Relaxed structures from a DFT study of the gas-phase ligand exchange Ga(CH3)3 + BCl3 → Ga(CH3)2Cl + BCl2CH3

They can include metastable forms and fragments. Learned potentials proposed many of the starting structures.

The products' complex (1 B, 3 C, 3 Cl, 1 Ga and 9 H atoms, singlet), relaxed in ωB97X-D3(BJ):
17
pbc="F F F"
Ga -0.266 -1.182 -0.382
C -0.123 -2.393 1.131
H 0.161 -1.831 2.032
H 0.64 -3.164 0.94
H -1.083 -2.898 1.317
C -0.695 -1.299 -2.278
H 0.012 -1.965 -2.796
H -0.643 -0.304 -2.742
H -1.71 -1.701 -2.423
C 0.554 2.98 0.439
H 1.574 3.347 0.636
H -0.144 3.613 1.01
H 0.341 3.107 -0.633
Cl 0.74 1.097 2.631
B 0.423 1.48 0.897
Cl -1.36 0.784 0.43
Cl 1.578 0.331 -0.21
